Relaxed crystal structures

Ca6Cr2N6H (R-3), relaxed in r2SCAN:
{"group": "R-3", "cell": {"a": 8.964, "c": 9.18}, "sites": [["Ca", "18f", 0.0541, 0.2688, 0.1586], ["Cr", "6c", 0, 0, 0.3762], ["N", "18f", 0.0444, 0.2104, 0.6813], ["H", "3a", 0, 0, 0]]}

Ca8Mn3N8 (C2/m), relaxed in r2SCAN:
{"group": "C2/m", "cell": {"a": 17.885, "b": 4.962, "c": 7.204, "beta": 107.05}, "sites": [["Ca", "4i", 0.0927, 0, 0.4728], ["Ca", "4i", 0.1682, 0, 0.9614], ["Ca", "4i", 0.3033, 0, 0.6938], ["Ca", "4i", 0.47, 0, 0.2535], ["Mn", "2a", 0, 0, 0], ["Mn", "4i", 0.3104, 0, 0.2922], ["N", "4i", 0.0302, 0, 0.7696], ["N", "4i", 0.2182, 0, 0.3225], ["N", "4i", 0.3226, 0, 0.0659], ["N", "4i", 0.3944, 0, 0.4973]]}

Ca3CrN3 (Cmcm), relaxed in r2SCAN:
{"group": "Cmcm", "cell": {"a": 8.437, "b": 10.201, "c": 5.018}, "sites": [["Ca", "4c", 0, 0.1078, 0.25], ["Ca", "8g", 0.2157, 0.3828, 0.25], ["Cr", "4c", 0, 0.6951, 0.25], ["N", "4c", 0, 0.8751, 0.25], ["N", "8g", 0.1914, 0.628, 0.25]]}

Ca2FeN2 (C2/m), relaxed in r2SCAN:
{"group": "C2/m", "cell": {"a": 10.835, "b": 4.957, "c": 6.778, "beta": 121.01}, "sites": [["Ca", "4i", 0.0394, 0, 0.2653], ["Ca", "4i", 0.3222, 0, 0.9069], ["Fe", "4i", 0.3706, 0, 0.376], ["N", "4i", 0.1876, 0, 0.1117], ["N", "4i", 0.4796, 0, 0.6981]]}

Ca3CoN3 (P63/m), relaxed in r2SCAN:
{"group": "P6_3/m", "cell": {"a": 7.178, "c": 4.942}, "sites": [["Ca", "6h", 0.3609, 0.0762, 0.25], ["Co", "2c", "1/3", "2/3", 0.25], ["N", "6h", 0.097, 0.6971, 0.25]]}

Ca8Fe3N8 (C2/m), relaxed in r2SCAN:
{"group": "C2/m", "cell": {"a": 17.786, "b": 4.969, "c": 7.073, "beta": 106.24}, "sites": [["Ca", "4i", 0.0919, 0, 0.4679], ["Ca", "4i", 0.1669, 0, 0.97], ["Ca", "4i", 0.3015, 0, 0.6914], ["Ca", "4i", 0.4694, 0, 0.2432], ["Fe", "2a", 0, 0, 0], ["Fe", "4i", 0.312, 0, 0.2928], ["N", "4i", 0.0302, 0, 0.7719], ["N", "4i", 0.2198, 0, 0.331], ["N", "4i", 0.3231, 0, 0.0581], ["N", "4i", 0.3955, 0, 0.4948]]}

Ca9Fe2N8 (C2/m), relaxed in r2SCAN:
{"group": "C2/m", "cell": {"a": 18.514, "b": 4.891, "c": 7.731, "beta": 111.42}, "sites": [["Ca", "2a", 0, 0, 0], ["Ca", "4i", 0.0866, 0, 0.485], ["Ca", "4i", 0.1732, 0, 0.9527], ["Ca", "4i", 0.3057, 0, 0.6795], ["Ca", "4i", 0.4616, 0, 0.2634], ["Fe", "4i", 0.308, 0, 0.3001], ["N", "4i", 0.0374, 0, 0.7467], ["N", "4i", 0.217, 0, 0.3151], ["N", "4i", 0.3177, 0, 0.0889], ["N", "4i", 0.3915, 0, 0.4984]]}

Ca8MnFe2N8 (C2/m), relaxed in r2SCAN:
{"group": "C2/m", "cell": {"a": 17.88, "b": 4.962, "c": 7.149, "beta": 107.08}, "sites": [["Ca", "4i", 0.0913, 0, 0.471], ["Ca", "4i", 0.1689, 0, 0.9659], ["Ca", "4i", 0.3036, 0, 0.6934], ["Ca", "4i", 0.4677, 0, 0.2471], ["Mn", "2a", 0, 0, 0], ["Fe", "4i", 0.311, 0, 0.294], ["N", "4i", 0.0316, 0, 0.7685], ["N", "4i", 0.2189, 0, 0.328], ["N", "4i", 0.3212, 0, 0.0616], ["N", "4i", 0.3951, 0, 0.4946]]}
